Relaxed structures: P212121 BaSiO3(001) on I-42d CuGaS2(103)

4 cells of BaSiO3(001) on 2 of CuGaS2(103), with [010] along [010]; the film is strained by +4.2% and −4.9% in the plane and +0.9% along its normal. The learned potential PET-MAD placed the film on the substrate, for up to three pairs of terminations. DFT then relaxed up to 6 Å on each side of the interface, with the rest of the substrate held and the rest of the film rigid, and the same atoms of each slab alone.

The interface (24 Ba, 32 Cu, 32 Ga, 72 O, 64 S and 24 Si atoms), relaxed in r2SCAN+rVV10:
248
Lattice="5.3055 0 0 0 19.0472 0 0 0 56" pbc="T T F"
S 3.676 8.848 7.525
S 1.023 18.371 7.525
S 3.888 5.256 8.143
S 1.235 14.78 8.143
Cu 2.532 0.661 8.152
Cu 5.185 10.185 8.152
Cu 4.878 7.234 8.546
Cu 2.226 16.758 8.546
Ga 4.896 3.707 9.229
Ga 2.243 13.23 9.229
S 4.034 1.616 9.312
S 1.381 11.139 9.312
Ga 2.722 9.225 9.502
Ga 0.069 18.748 9.502
S 1.332 7.414 9.933
S 3.985 16.937 9.933
Cu 2.847 5.596 10.139
Cu 0.194 15.12 10.139
S 1.325 3.845 10.67
S 3.978 13.369 10.67
Cu 2.58 1.969 11.07
Cu 5.233 11.492 11.07
S 1.306 0.111 11.418
S 3.959 9.635 11.418
Ga 0.02 7.828 11.755
Ga 2.673 17.352 11.755
S 3.961 6.007 12.118
S 1.308 15.53 12.118
Ga 0.003 4.203 12.523
Ga 2.655 13.726 12.523
S 3.979 2.358 12.865
S 1.326 11.881 12.865
Cu 0 0.533 13.231
Cu 2.653 10.057 13.231
S 1.329 8.23 13.595
S 3.982 17.754 13.595
Cu 2.653 6.403 13.96
Cu 0 15.927 13.96
S 1.326 4.579 14.325
S 3.979 14.102 14.325
Ga 2.653 2.75 14.688
Ga 0 12.274 14.688
S 1.324 0.923 15.052
S 3.977 10.447 15.052
Ga 0 8.62 15.417
Ga 2.653 18.144 15.417
S 3.979 6.791 15.78
S 1.326 16.315 15.78
Cu 0 4.967 16.145
Cu 2.653 14.49 16.145
S 3.982 3.14 16.51
S 1.329 12.664 16.51
Cu 0 1.313 16.874
Cu 2.653 10.837 16.874
S 1.326 9.012 17.239
S 3.979 18.536 17.239
Ga 2.653 7.183 17.602
Ga 0 16.707 17.602
S 1.324 5.357 17.967
S 3.977 14.88 17.967
Ga 2.653 3.53 18.331
Ga 0 13.054 18.331
S 1.326 1.701 18.694
S 3.979 11.225 18.694
Cu 0 9.4 19.06
Cu 2.653 18.924 19.06
S 3.982 7.573 19.424
S 1.329 17.097 19.424
Cu 0 5.747 19.788
Cu 2.653 15.27 19.788
S 3.979 3.922 20.154
S 1.326 13.446 20.154
Ga 0 2.093 20.517
Ga 2.653 11.617 20.517
S 3.977 0.267 20.881
S 1.324 9.79 20.881
Ga 2.653 7.963 21.245
Ga 0 17.487 21.245
S 1.326 6.135 21.608
S 3.979 15.658 21.608
Cu 2.653 4.31 21.974
Cu 0 13.834 21.974
S 1.329 2.483 22.338
S 3.982 12.007 22.338
Cu 2.653 0.657 22.702
Cu 0 10.18 22.702
S 3.979 8.356 23.068
S 1.326 17.879 23.068
Ga 0 6.527 23.431
Ga 2.653 16.05 23.431
S 3.977 4.7 23.795
S 1.324 14.224 23.795
Ga 0 2.873 24.16
Ga 2.653 12.397 24.16
S 3.979 1.045 24.522
S 1.326 10.568 24.522
Cu 2.597 8.73 24.816
Cu 5.272 18.244 24.85
S 1.342 6.888 25.233
S 3.981 16.422 25.276
Cu 2.623 5.042 25.671
Cu 0.078 14.654 25.69
S 4.05 12.813 25.943
S 1.292 3.199 26.023
Ga 2.641 1.358 26.385
Ga 0.08 11.009 26.39
S 3.998 9.173 26.534
S 1.296 18.588 26.659
Ga 5.298 7.432 27.013
Ga 2.686 16.802 27.136
S 4.106 5.419 27.36
S 1.389 14.99 27.549
Cu 5.19 3.448 27.838
Cu 2.815 13.239 27.822
S 1.58 11.353 28.098
Cu 5.048 18.921 28.32
S 3.738 1.784 28.366
Cu 2.719 9.411 28.436
Ga 2.215 5.675 28.458
S 1.321 7.65 28.829
S 3.909 17.057 29.04
S 4.318 13.453 29.543
Ga 0.168 15.439 29.456
S 1.131 4.122 29.678
S 4.447 9.642 29.886
Ga 0.208 11.527 29.916
Ga 1.873 1.975 29.952
S 1.052 19.031 30.151
O 0.992 15.688 31.162
O 1.135 11.629 31.602
O 1.979 2.231 31.901
O 1.752 6.705 31.91
Ba 3.603 18.731 31.919
Ba 3.423 4.535 32.097
Ba 2.965 13.736 32.199
Ba 3.043 8.906 32.255
O 4.598 2.215 32.63
Si 0.351 15.867 32.652
O 4.119 16.261 32.687
Si 0.799 1.832 32.936
O 4.441 6.809 32.876
Si 0.687 6.481 33.044
Si 0.348 11.229 32.968
O 4.087 11.501 32.959
O 0.769 0.216 33.283
O 0.732 4.848 33.433
O 0.611 9.642 33.407
O 0.461 14.352 33.352
O 1.22 16.785 33.722
O 1.031 12.028 34.267
O 1.21 2.462 34.43
O 1.121 7.266 34.471
Si 1.326 18.282 34.487
Si 1.033 13.634 34.749
O 2.881 18.61 34.706
Si 1.247 4.095 34.811
Si 1.088 8.902 34.845
O 2.798 4.413 35.02
O 2.568 13.999 34.971
O 2.611 9.242 35.148
Ba 3.894 1.947 35.528
Ba 3.855 6.742 35.647
Ba 3.892 16.228 35.554
Ba 3.776 11.488 35.654
O 0.425 18.316 35.811
O 0.229 4.33 36.014
O 0.044 9.161 36.017
O 0.061 13.862 35.987
O 2.808 2.011 37.988
O 2.808 6.773 37.988
O 2.808 11.535 37.988
O 2.808 16.297 37.988
Ba 1.171 4.47 38.358
Ba 1.171 9.232 38.358
Ba 1.171 13.994 38.358
Ba 1.171 18.756 38.358
O 0.035 2.025 38.979
O 0.035 6.787 38.979
O 0.035 11.549 38.979
O 0.035 16.311 38.979
Si 3.79 2.317 39.205
Si 3.79 7.079 39.205
Si 3.79 11.841 39.205
Si 3.79 16.603 39.205
O 3.72 3.946 39.606
O 3.72 8.708 39.606
O 3.72 13.47 39.606
O 3.72 18.232 39.606
O 3.3 1.563 40.616
O 3.3 6.325 40.616
O 3.3 11.087 40.616
O 3.3 15.849 40.616
Si 3.236 4.694 41.021
Si 3.236 9.456 41.021
Si 3.236 14.218 41.021
Si 3.236 18.979 41.021
O 1.698 4.346 41.256
O 1.698 9.108 41.256
O 1.698 13.87 41.256
O 1.698 18.632 41.256
Ba 0.55 2.06 41.879
Ba 0.55 6.822 41.879
Ba 0.55 11.584 41.879
Ba 0.55 16.346 41.879
O 4.228 4.447 42.242
O 4.228 9.209 42.242
O 4.228 13.97 42.242
O 4.228 18.732 42.242
O 1.535 2.001 44.267
O 1.535 6.763 44.267
O 1.535 11.525 44.267
O 1.535 16.287 44.267
Ba 3.22 4.278 44.655
Ba 3.22 9.04 44.655
Ba 3.22 13.802 44.655
Ba 3.22 18.564 44.655
O 4.334 1.978 45.38
O 4.334 6.74 45.38
O 4.334 11.501 45.38
O 4.334 16.263 45.38
Si 0.6 1.68 45.514
Si 0.6 6.442 45.514
Si 0.6 11.203 45.514
Si 0.6 15.965 45.514
O 0.708 0.047 45.863
O 0.708 4.809 45.863
O 0.708 9.571 45.863
O 0.708 14.333 45.863
O 1.112 2.43 46.917
O 1.112 7.192 46.917
O 1.112 11.954 46.917
O 1.112 16.716 46.917
Si 1.149 4.078 47.325
Si 1.149 8.84 47.325
Si 1.149 13.602 47.325
Si 1.149 18.363 47.325
O 2.706 4.382 47.52
O 2.706 9.144 47.52
O 2.706 13.905 47.52
O 2.706 18.667 47.52
Ba 3.876 1.895 48.116
Ba 3.876 6.656 48.116
Ba 3.876 11.418 48.116
Ba 3.876 16.18 48.116
O 0.095 4.371 48.462
O 0.095 9.132 48.462
O 0.095 13.894 48.462
O 0.095 18.656 48.462

The strained slab of P212121 BaSiO3(001) alone (24 Ba, 72 O and 24 Si atoms), relaxed in r2SCAN+rVV10:
120
Lattice="5.3055 0 0 0 19.0472 0 0 0 30.24" pbc="T T F"
O 1.616 1.978 6.767
O 1.616 6.74 6.769
O 1.615 11.502 6.767
O 1.616 16.264 6.769
Ba 3.163 4.277 7.135
Ba 3.163 9.038 7.134
Ba 3.162 13.8 7.135
Ba 3.163 18.562 7.135
O 4.318 1.994 7.736
O 4.318 6.755 7.735
O 4.317 11.517 7.736
O 4.317 16.279 7.735
Si 0.572 1.69 7.916
Si 0.571 6.452 7.916
Si 0.571 11.214 7.916
Si 0.571 15.975 7.917
O 0.616 0.04 8.317
O 0.615 4.802 8.318
O 0.615 9.564 8.317
O 0.615 14.326 8.318
O 1.02 2.419 9.374
O 1.018 7.181 9.374
O 1.019 11.943 9.373
O 1.018 16.705 9.374
Si 1.126 4.053 9.722
Si 1.126 8.816 9.722
Si 1.126 13.577 9.722
Si 1.126 18.339 9.722
O 2.696 4.353 9.858
O 2.697 9.114 9.856
O 2.696 13.876 9.857
O 2.697 18.638 9.856
Ba 3.816 1.892 10.585
Ba 3.816 6.654 10.585
Ba 3.816 11.416 10.584
Ba 3.816 16.177 10.584
O 0.182 4.372 10.966
O 0.183 9.136 10.966
O 0.182 13.896 10.966
O 0.183 18.66 10.966
O 2.796 2 12.994
O 2.796 6.762 12.994
O 2.796 11.524 12.994
O 2.796 16.286 12.994
Ba 1.159 4.459 13.364
Ba 1.159 9.221 13.364
Ba 1.159 13.983 13.364
Ba 1.159 18.745 13.364
O 0.023 2.014 13.985
O 0.023 6.776 13.985
O 0.023 11.538 13.985
O 0.023 16.3 13.985
Si 3.778 2.306 14.211
Si 3.778 7.068 14.211
Si 3.778 11.83 14.211
Si 3.778 16.592 14.211
O 3.708 3.935 14.612
O 3.708 8.697 14.612
O 3.708 13.459 14.612
O 3.708 18.221 14.612
O 3.288 1.552 15.622
O 3.288 6.314 15.622
O 3.288 11.076 15.622
O 3.288 15.838 15.622
Si 3.224 4.683 16.027
Si 3.224 9.445 16.027
Si 3.224 14.207 16.027
Si 3.224 18.968 16.027
O 1.687 4.335 16.262
O 1.687 9.097 16.262
O 1.687 13.859 16.262
O 1.687 18.621 16.262
Ba 0.538 2.049 16.885
Ba 0.538 6.811 16.885
Ba 0.538 11.573 16.885
Ba 0.538 16.335 16.885
O 4.216 4.436 17.248
O 4.216 9.198 17.248
O 4.216 13.96 17.248
O 4.216 18.721 17.248
O 1.523 1.99 19.273
O 1.523 6.752 19.273
O 1.523 11.514 19.273
O 1.523 16.276 19.273
Ba 3.208 4.267 19.661
Ba 3.208 9.029 19.661
Ba 3.208 13.791 19.661
Ba 3.208 18.553 19.661
O 4.322 1.967 20.386
O 4.322 6.729 20.386
O 4.322 11.49 20.386
O 4.322 16.252 20.386
Si 0.588 1.669 20.52
Si 0.588 6.431 20.52
Si 0.588 11.193 20.52
Si 0.588 15.954 20.52
O 0.696 0.036 20.869
O 0.696 4.798 20.869
O 0.696 9.56 20.869
O 0.696 14.322 20.869
O 1.1 2.419 21.923
O 1.1 7.181 21.923
O 1.1 11.943 21.923
O 1.1 16.705 21.923
Si 1.137 4.067 22.331
Si 1.137 8.829 22.331
Si 1.137 13.591 22.331
Si 1.137 18.352 22.331
O 2.694 4.371 22.526
O 2.694 9.133 22.526
O 2.694 13.895 22.526
O 2.694 18.656 22.526
Ba 3.864 1.884 23.122
Ba 3.864 6.645 23.122
Ba 3.864 11.407 23.122
Ba 3.864 16.169 23.122
O 0.083 4.36 23.468
O 0.083 9.121 23.468
O 0.083 13.883 23.468
O 0.083 18.645 23.468

The interface (24 Ba, 32 Cu, 32 Ga, 72 O, 64 S and 24 Si atoms), relaxed in r2SCAN+rVV10:
248
Lattice="5.3055 0 0 0 19.0472 0 0 0 56" pbc="T T F"
S 3.842 0.803 7.241
S 1.189 10.327 7.241
S 1.322 6.67 8.06
S 3.975 16.194 8.06
Ga 2.185 8.774 8.256
Ga 4.838 18.298 8.256
S 1.344 3.039 8.967
S 3.997 12.563 8.967
Cu 2.83 1.152 9.207
Ga 2.302 5.022 9.162
Cu 0.177 10.675 9.207
Ga 4.955 14.546 9.162
S 3.956 8.917 9.693
S 1.304 18.44 9.693
Cu 0.097 7.101 9.967
Cu 2.75 16.625 9.967
S 4.076 5.278 10.486
S 1.424 14.801 10.486
Ga 0.002 3.321 10.766
Ga 2.654 12.845 10.766
S 3.947 1.549 11.174
S 1.295 11.072 11.174
Ga 2.679 9.28 11.544
Ga 0.026 18.803 11.544
S 1.323 7.458 11.886
S 3.976 16.982 11.886
Cu 2.633 5.607 12.239
Cu 5.286 15.131 12.239
S 1.314 3.783 12.623
S 3.967 13.306 12.623
Cu 2.653 1.97 12.998
Cu 0 11.493 12.998
S 1.326 0.145 13.364
S 3.979 9.669 13.364
Ga 0 7.84 13.727
Ga 2.653 17.364 13.727
S 3.977 6.013 14.091
S 1.324 15.537 14.091
Ga 0 4.187 14.455
Ga 2.653 13.71 14.455
S 3.979 2.358 14.818
S 1.326 11.881 14.818
Cu 0 0.533 15.184
Cu 2.653 10.057 15.184
S 1.329 8.23 15.548
S 3.982 17.754 15.548
Cu 2.653 6.403 15.912
Cu 0 15.927 15.912
S 1.326 4.579 16.278
S 3.979 14.102 16.278
Ga 2.653 2.75 16.641
Ga 0 12.274 16.641
S 1.324 0.923 17.005
S 3.977 10.447 17.005
Ga 0 8.62 17.369
Ga 2.653 18.144 17.369
S 3.979 6.791 17.732
S 1.326 16.315 17.732
Cu 0 4.967 18.098
Cu 2.653 14.49 18.098
S 3.982 3.14 18.462
S 1.329 12.664 18.462
Cu 0 1.313 18.826
Cu 2.653 10.837 18.826
S 1.326 9.012 19.192
S 3.979 18.536 19.192
Ga 2.653 7.183 19.555
Ga 0 16.707 19.555
S 1.324 5.357 19.919
S 3.977 14.88 19.919
Ga 2.653 3.53 20.284
Ga 0 13.054 20.284
S 1.326 1.701 20.646
S 3.979 11.225 20.646
Cu 0 9.4 21.012
Cu 2.653 18.924 21.012
S 3.982 7.573 21.376
S 1.329 17.097 21.376
Cu 0 5.747 21.741
Cu 2.653 15.27 21.741
S 3.979 3.922 22.106
S 1.326 13.446 22.106
Ga 0 2.093 22.469
Ga 2.653 11.617 22.469
S 3.977 0.267 22.834
S 1.324 9.79 22.834
Ga 2.653 7.963 23.198
Ga 0 17.487 23.198
S 1.326 6.135 23.561
S 3.979 15.658 23.561
Cu 2.653 4.31 23.926
Cu 0 13.834 23.926
S 1.329 2.483 24.291
S 3.982 12.007 24.291
Cu 2.653 0.657 24.655
Cu 0 10.18 24.655
S 3.994 8.343 25.015
S 1.311 17.879 25.047
Ga 0 6.501 25.344
Ga 2.658 16.038 25.373
S 3.941 4.705 25.765
S 1.347 14.219 25.766
Ga 5.263 2.861 26.11
Ga 2.755 12.431 26.199
S 1.407 10.576 26.384
S 3.893 1.05 26.495
Cu 2.681 8.741 26.86
Cu 5.261 18.3 26.852
S 1.338 6.882 27.182
S 3.968 16.441 27.229
Cu 2.731 5.043 27.703
Cu 0.158 14.666 27.702
S 1.208 3.289 27.98
S 4.116 12.822 28.019
Ga 2.526 1.422 28.334
Ga 0.208 11.009 28.267
Ga 4.843 7.179 28.497
S 4.037 9.227 28.631
Ga 2.246 16.7 28.68
S 1.092 18.647 28.82
Cu 4.686 3.618 29.309
S 1.457 14.905 29.573
S 3.818 5.639 29.65
S 1.556 11.356 29.987
Cu 2.954 13.187 30.041
S 3.626 1.835 30.196
Cu 4.677 18.835 30.234
Cu 2.893 9.755 30.55
O 3.985 17.886 31.758
O 3.785 13.443 31.899
O 3.825 8.862 31.974
Ba 0.492 6.257 32.309
Ba 0.284 15.746 32.34
Ba 0.718 1.803 32.371
O 4.502 4.044 32.387
Ba 0.222 11.019 32.597
O 1.787 4.144 32.919
O 1.504 18.343 32.917
Si 3.031 17.914 33.046
O 1.393 8.68 33.202
Si 2.893 13.195 33.202
O 1.324 13.482 33.161
Si 3.273 3.763 33.322
Si 2.974 8.46 33.271
O 3.245 6.841 33.604
O 3.016 16.323 33.591
O 3.176 2.12 33.651
O 3.022 11.585 33.683
O 3.696 18.711 34.362
O 3.541 9.231 34.639
O 3.514 13.97 34.554
O 3.519 4.463 34.834
Si 3.743 1.237 34.933
Si 3.583 15.59 34.978
O 5.292 1.606 35.123
Si 3.697 6.119 35.052
Si 3.522 10.847 35.1
O 5.274 6.335 35.198
O 5.137 15.917 35.154
O 5.051 11.199 35.378
Ba 1.056 18.181 35.825
Ba 1.013 3.922 35.87
Ba 0.971 8.683 35.937
Ba 0.962 13.473 35.907
O 2.793 1.377 36.21
O 2.636 15.858 36.235
O 2.739 6.537 36.254
O 2.501 11.071 36.298
O 5.261 4.008 38.281
O 5.261 8.769 38.281
O 5.261 13.531 38.281
O 5.261 18.293 38.281
Ba 3.624 1.705 38.65
Ba 3.624 6.467 38.65
Ba 3.624 11.228 38.65
Ba 3.624 15.99 38.65
O 2.488 4.021 39.272
O 2.488 8.783 39.272
O 2.488 13.545 39.272
O 2.488 18.307 39.272
Si 0.938 4.314 39.497
Si 0.938 9.076 39.497
Si 0.938 13.837 39.497
Si 0.938 18.599 39.497
O 0.868 1.181 39.898
O 0.868 5.942 39.898
O 0.868 10.704 39.898
O 0.868 15.466 39.898
O 0.448 3.559 40.908
O 0.448 8.321 40.908
O 0.448 13.083 40.908
O 0.448 17.845 40.908
Si 0.384 1.929 41.313
Si 0.384 6.69 41.313
Si 0.384 11.452 41.313
Si 0.384 16.214 41.313
O 4.152 1.581 41.548
O 4.152 6.343 41.548
O 4.152 11.104 41.548
O 4.152 15.866 41.548
Ba 3.004 4.057 42.172
Ba 3.004 8.819 42.172
Ba 3.004 13.58 42.172
Ba 3.004 18.342 42.172
O 1.376 1.681 42.534
O 1.376 6.443 42.534
O 1.376 11.205 42.534
O 1.376 15.967 42.534
O 3.989 3.998 44.559
O 3.989 8.759 44.559
O 3.989 13.521 44.559
O 3.989 18.283 44.559
Ba 0.368 1.513 44.947
Ba 0.368 6.275 44.947
Ba 0.368 11.036 44.947
Ba 0.368 15.798 44.947
O 1.483 3.974 45.672
O 1.483 8.736 45.672
O 1.483 13.498 45.672
O 1.483 18.259 45.672
Si 3.053 3.676 45.807
Si 3.053 8.438 45.807
Si 3.053 13.2 45.807
Si 3.053 17.962 45.807
O 3.162 2.043 46.155
O 3.162 6.805 46.155
O 3.162 11.567 46.155
O 3.162 16.329 46.155
O 3.565 4.427 47.21
O 3.565 9.188 47.21
O 3.565 13.95 47.21
O 3.565 18.712 47.21
Si 3.603 1.312 47.617
Si 3.603 6.074 47.617
Si 3.603 10.836 47.617
Si 3.603 15.598 47.617
O 5.159 1.616 47.812
O 5.159 6.378 47.812
O 5.159 11.14 47.812
O 5.159 15.902 47.812
Ba 1.024 3.891 48.408
Ba 1.024 8.653 48.408
Ba 1.024 13.415 48.408
Ba 1.024 18.176 48.408
O 2.549 1.605 48.754
O 2.549 6.367 48.754
O 2.549 11.129 48.754
O 2.549 15.891 48.754
